Relaxed structures: amorphous Hf48Al26La26 oxynitride with 11% N

A learned potential made each cell by melting and quenching, and DFT then relaxed it at 0 K.

A cell of the glass, with its volume free (Al9Hf18La10N7O54), relaxed in r2SCAN+rVV10:
98
Lattice="11.0958 0 0 0 11.0958 0 0 0 11.0958" pbc="T T T"
Al 7.414 10.309 0.116
O 1.801 3.341 0.177
Hf 10.713 8.768 0.429
O 5.73 9.854 0.429
O 0.782 10.498 0.419
O 3.39 0.693 0.458
O 9.928 6.989 0.87
La 8.952 2.322 1.114
Hf 7.931 6.977 1.225
O 6.756 2.919 1.288
O 7.726 0.18 1.588
O 5.972 6.437 1.698
La 5.212 1.251 1.763
O 2.284 5.487 1.848
O 1.084 1.559 1.851
O 4.027 3.403 1.873
Al 0.373 10.975 2.09
Hf 2.02 3.403 2.17
O 7.649 8.681 2.276
O 8.397 5.442 2.414
N 10.453 9.374 2.427
La 5.278 8.608 2.534
O 9.978 0.782 2.619
O 11.006 3.969 2.597
La 6.308 4.426 2.838
Hf 8.695 10.311 3.139
Al 9.561 4.633 3.418
N 4.646 10.728 3.389
O 1.432 10.559 3.52
O 8.68 3.068 3.635
Hf 2.304 6.132 3.719
O 2.662 1.943 3.771
Al 2.992 0.166 3.893
O 0.654 7.153 3.859
O 4.304 5.07 4.112
La 0.135 1.932 4.271
Hf 0.188 8.979 4.347
O 5.401 2.258 4.421
O 1.907 4.34 4.54
O 7.262 10.384 4.693
N 3.42 7.557 4.846
O 6.432 7.262 4.888
Hf 3.725 3.268 5.015
O 9.287 5.29 5.028
O 9.995 10.974 4.991
O 9.405 8.429 5.106
Hf 5.541 0.274 5.283
O 3.365 0.028 5.638
Hf 4.881 6.337 5.639
La 8.363 2.95 5.94
Al 9.527 6.778 5.862
O 10.604 3.031 6.061
Hf 7.175 8.735 6.154
O 5.312 9.532 6.173
N 1.044 9.594 6.281
O 4.777 4.34 6.514
O 2.621 2.551 6.573
O 0.019 6.727 6.641
Hf 3.355 8.872 6.576
Hf 10.221 10.606 6.941
O 8.254 7.172 7.043
N 6.202 1.351 7.107
La 1.012 4.546 7.171
Hf 2.268 0.679 7.318
O 4.566 7.279 7.37
Al 0.587 8.18 7.437
O 8.277 10.098 7.353
O 0.331 0.94 7.68
O 9.059 1.318 7.81
O 7.68 3.811 7.927
O 2.169 7.837 8.038
Al 7.515 0.493 8.098
Hf 5.69 3.368 8.065
O 3.402 10.255 8.081
O 6.641 8.62 8.299
O 10.442 9.026 8.349
Al 10.406 2.06 8.714
O 10.78 3.754 8.73
Hf 8.58 8.161 8.926
O 2.465 1.347 9.146
O 9.643 6.383 9.107
N 5.794 5.149 9.179
Hf 5.557 7.149 9.255
Hf 8.049 5.177 9.404
O 2.059 5.398 9.367
Al 2.35 7.128 9.629
La 4.656 0.174 9.697
O 4.841 2.599 9.652
O 7.18 0.287 9.805
N 7.401 7.037 10.288
O 10.606 1.599 10.382
O 3.928 7.197 10.378
O 1.028 7.638 10.643
O 8.887 9.361 10.715
La 3.959 4.534 10.817
La 0.07 5.258 10.828
Hf 1.533 1.287 10.916
O 8.902 4.308 10.888

A cell of the glass, with its volume free (Al11Hf18La10N7O57), relaxed in r2SCAN+rVV10:
103
Lattice="11.0708 0 0 0 11.0708 0 0 0 11.0708" pbc="T T T"
O 8.263 1.213 0.062
Hf 6.007 4.188 0.157
Hf 1.055 9.85 0.229
Hf 6.786 7.402 0.297
Hf 2.578 6.876 0.535
O 2.922 9.056 0.55
O 0.767 7.658 0.712
O 7.864 4.022 0.836
Hf 9.323 10.82 0.817
O 10.256 5.366 1.007
O 4.875 0.328 1.079
O 0.589 2.779 1.134
O 2.148 4.927 1.211
O 2.046 0.449 1.285
N 4.508 3.378 1.364
O 8.61 7.22 1.414
O 6.314 5.879 1.723
O 11.067 10.229 1.971
O 3.833 6.476 2.093
Al 5.137 1.799 2.175
O 6.017 8.357 2.171
O 9.688 1.278 2.331
Al 3.57 4.632 2.324
Hf 8.321 5.34 2.296
O 8 10.367 2.338
Hf 0.42 4.428 2.423
Hf 0.634 1.212 2.518
Al 5.352 6.894 2.876
La 3.509 10.314 2.859
O 6.704 1.756 3.001
La 10.657 7.987 2.978
Al 8.205 0.936 3.182
O 9.649 4.065 3.252
Al 6.869 9.39 3.265
O 0.941 6.082 3.404
O 4.079 1.471 3.595
O 1.041 2.905 3.651
O 7.187 4.973 3.916
O 1.911 8.698 3.975
O 3.466 4.533 4.08
O 5.567 10.179 4.131
O 1.49 0.357 4.227
O 9.357 6.486 4.178
O 7.805 8.599 4.546
O 4.929 7.122 4.566
O 10.389 9.625 4.825
O 8.441 0.407 4.86
Al 1.042 9.894 4.948
La 2.362 6.447 5.136
Hf 8.895 4.516 5.161
La 2.659 2.423 5.297
La 6.02 1.233 5.459
Al 8.593 7.302 5.564
Al 8.677 9.845 5.572
O 7.871 2.916 5.654
La 5.703 5.016 5.718
La 5.096 9.009 6.173
O 3.665 0.141 6.338
O 4.617 3.043 6.425
O 10.378 3.939 6.467
N 8.005 5.867 6.455
O 0.401 6.721 6.519
O 1.476 9.401 6.591
O 7.054 10.112 6.623
La 9.665 1.721 6.719
N 9.179 8.498 6.887
O 1.913 4.656 7.073
O 4.008 6.229 7.324
Hf 0.031 8.32 7.574
O 0.758 0.893 7.776
O 6.168 1.481 7.769
O 6.331 7.675 7.826
O 6.332 4.436 7.921
Hf 2.583 10.666 7.906
Hf 0.085 5.073 7.957
Al 5.339 3.005 8.21
Al 3.096 5.014 8.306
Hf 7.834 9.248 8.394
Hf 7.567 5.911 8.488
N 3.926 9.205 8.493
N 9.097 10.884 8.52
O 8.89 2.501 8.682
Al 10.83 0.079 9.01
O 3.825 3.602 9.022
Hf 4.668 7.332 8.973
O 0.14 6.98 9.077
O 0.867 9.707 9.163
Hf 7.465 1.185 9.287
O 9.348 5.274 9.303
O 0.775 3.923 9.438
O 3.168 0.496 9.669
O 6.487 10.408 9.655
O 2.999 6.231 9.754
N 8.162 7.675 9.797
O 6.125 2.668 9.964
N 6.027 5.932 10.113
Hf 4.585 10.27 10.421
O 10.971 0.568 10.706
La 2.487 2.573 10.748
La 9.802 3.223 10.708
Hf 9.939 7.012 10.703
O 5.124 8.325 10.745
O 10.032 9.141 11.008

A cell of the glass, with its volume free (Al11Hf18La10N7O57), relaxed in r2SCAN+rVV10:
103
Lattice="11.1676 0 0 0 11.1676 0 0 0 11.1676" pbc="T T T"
O 10.402 9.948 0
O 3.949 10.336 0.006
O 10.78 1.715 0.056
O 7.468 8.123 0.167
La 8.627 0.314 0.317
O 7.767 2.51 0.287
N 7.29 5.054 0.322
Hf 11.135 5.427 0.508
O 1.908 0.95 0.695
Hf 5.879 9.612 0.667
N 3.597 5.301 0.88
O 4.83 2.476 0.978
Al 8.628 3.894 1.12
Hf 5.436 4.422 1.108
O 0.454 7.298 1.31
O 2.624 8.488 1.308
Al 0.801 2.192 1.358
O 0.935 3.952 1.531
Hf 7.784 6.738 1.499
Hf 4.133 7.172 1.598
O 9.459 5.425 1.765
O 7.541 10.067 1.913
O 5.203 0.048 2.031
O 5.926 6.22 2.243
La 2.836 10.757 2.464
O 9.996 10.897 2.47
Al 5.268 1.798 2.578
O 5.299 8.741 2.612
Al 1.544 7.707 2.743
O 8.911 7.804 2.829
Al 8.981 9.541 2.849
O 0.923 1.788 3.05
O 8.703 3.265 2.985
O 5.65 3.604 3.097
O 3.071 6.754 3.282
O 6.761 1.27 3.538
O 3.739 1.729 3.553
La 2.468 4.009 3.628
O 1.486 9.279 3.643
Hf 6.33 10.348 3.624
O 0.582 6.788 3.964
La 10.195 1.231 4.141
La 9.882 5.66 4.212
Hf 7.17 3.185 4.407
O 8.3 10.106 4.397
La 5.211 6.758 4.52
O 7.33 5.423 4.65
O 4.611 10.695 4.688
O 0.674 3.949 5.153
O 6.302 8.796 5.228
Al 4.078 1.235 5.259
O 3.608 5.133 5.452
O 5.631 2.019 5.704
La 0.611 8.455 5.66
O 8.666 2.155 5.79
O 9.481 7.593 5.785
O 3.17 2.624 5.982
O 3.761 8.056 6.148
Hf 8.214 9.101 6.231
O 0.41 1.325 6.276
O 6.924 3.72 6.501
O 9.353 4.845 6.477
Hf 4.92 9.717 6.509
O 3.694 0.219 6.715
Hf 7.439 5.722 6.735
O 9.756 10.279 6.681
Hf 1.323 3.07 6.752
Hf 4.827 3.664 6.986
Al 9.403 3.196 7.131
Hf 3.255 6.323 7.077
O 1.257 6.666 7.068
O 6.72 10.669 7.052
N 5.395 5.745 7.205
Hf 7.078 1.532 7.261
Al 11.001 0.076 7.38
O 1.169 10.089 7.378
O 7.423 7.712 7.529
Al 2.656 10.751 7.92
O 3.001 4.258 8.044
N 11.005 3.446 8.13
La 10.646 5.858 8.367
O 3.915 9.576 8.44
N 5.722 2.417 8.489
N 8.534 2.334 8.598
O 7.913 5.178 8.7
O 10.707 0.718 8.992
O 3.423 6.83 9.134
O 2.324 0.66 9.221
La 6.39 6.865 9.522
Al 10.229 2.562 9.591
Hf 7.207 3.571 9.727
Hf 3.191 5.08 10.032
O 5.189 4.392 10.101
O 1.206 5.188 10.098
Hf 3.279 8.734 10.215
O 1.289 9.117 10.157
La 4.524 1.196 10.27
Hf 0.769 0.025 10.437
O 10.289 6.976 10.364
O 6.536 10.989 10.543
O 9.836 4.019 10.767
N 4.933 7.916 11.032
Al 11.109 8.346 11.093

A cell of the glass, with its volume free (Al11Hf18La10N7O57), relaxed in r2SCAN+rVV10:
103
Lattice="11.2832 0 0 0 11.2832 0 0 0 11.2832" pbc="T T T"
O 2.868 6.248 0.033
Hf 7.539 5.337 0.08
O 8.387 3.479 0.201
Al 10.065 7.578 0.238
O 2.743 9.281 0.267
Al 6.248 0.041 0.422
O 2.463 0.936 0.423
O 10.658 1.498 0.606
Al 1.329 6.802 0.746
O 0.268 10.349 0.717
Al 3.931 1.874 0.766
Al 4.004 5.106 0.906
O 11.128 5.968 1.026
O 6.367 9.786 1.236
O 3.516 3.464 1.356
O 5.224 0.971 1.535
O 8.983 10.826 1.679
Hf 0.855 0.768 1.81
O 7.979 5.811 1.947
O 9.713 8.124 1.925
Al 2.558 9.031 2.022
La 8.736 1.867 2.116
O 1.526 7.653 2.264
O 4.185 8.425 2.408
O 3.865 5.604 2.621
O 2.106 10.544 2.826
O 1.825 2.235 2.924
O 6.991 3.376 3.066
O 9.777 3.765 3.155
Al 8.206 4.626 3.185
La 10.669 6.329 3.241
Hf 9.319 9.628 3.207
O 10.749 0.926 3.27
Hf 2.965 3.821 3.315
La 5.474 10.289 3.345
O 7.747 10.767 3.974
O 1.343 4.763 4.073
Hf 4.333 7.034 4.076
O 11.039 9.685 4.223
La 0.119 2.696 4.612
Al 6.118 3.591 4.559
O 5.923 8.207 4.596
N 4.277 3.085 4.73
O 8.536 5.357 4.742
O 8.9 8.147 4.736
Hf 1.686 10.204 4.841
N 5.76 5.512 4.924
O 3.311 9.085 4.943
O 0.33 7.225 5.289
O 5.171 0.169 5.458
Hf 7.333 6.926 5.479
O 2.082 0.783 5.575
N 3.254 6.314 5.651
N 7.084 2.91 5.94
La 7.692 0.59 6.022
Hf 1.31 5.673 6.035
Hf 3.898 1.498 6.076
O 9.785 1.935 6.144
Hf 10.457 8.697 6.106
O 10.792 4.652 6.27
Hf 4.36 4.759 6.273
Hf 8.806 3.87 6.437
O 2.183 3.828 6.611
O 0.794 9.834 6.623
O 9.392 10.305 6.877
La 4.73 9.149 6.976
O 8.129 5.651 7.236
N 6.683 7.861 7.228
O 4.236 2.847 7.617
La 11.118 0.522 7.671
O 9.902 7.732 7.751
O 6.592 10.678 7.845
O 4.02 0.229 8.033
O 1.422 6.152 8.088
Al 2.555 3.231 8.209
N 4.794 5.419 8.198
O 9.446 3.43 8.425
Hf 6.622 6.259 8.479
O 1.726 1.788 8.689
La 10.371 5.687 8.701
La 8.24 9.167 8.666
Al 5.625 0.439 8.853
O 6.497 1.967 8.992
O 3.957 8.04 9.036
Hf 3.088 6.245 9.167
O 9.455 0.666 9.313
O 7.179 4.382 9.38
O 1.27 10.529 9.447
Hf 5.196 3.69 9.507
O 2.978 4.215 9.568
Hf 2.809 0.488 9.729
Hf 8.3 2.451 9.765
O 6.814 7.272 10.183
O 4.281 1.987 10.304
O 5.251 10.788 10.311
O 9.174 6.358 10.545
O 9.532 9.125 10.623
O 0.527 7.794 10.751
Al 1.16 9.433 10.8
O 7.747 0.83 11.192
N 5.45 4.982 11.175
Hf 9.759 11.053 11.179
La 5.017 8.397 11.265
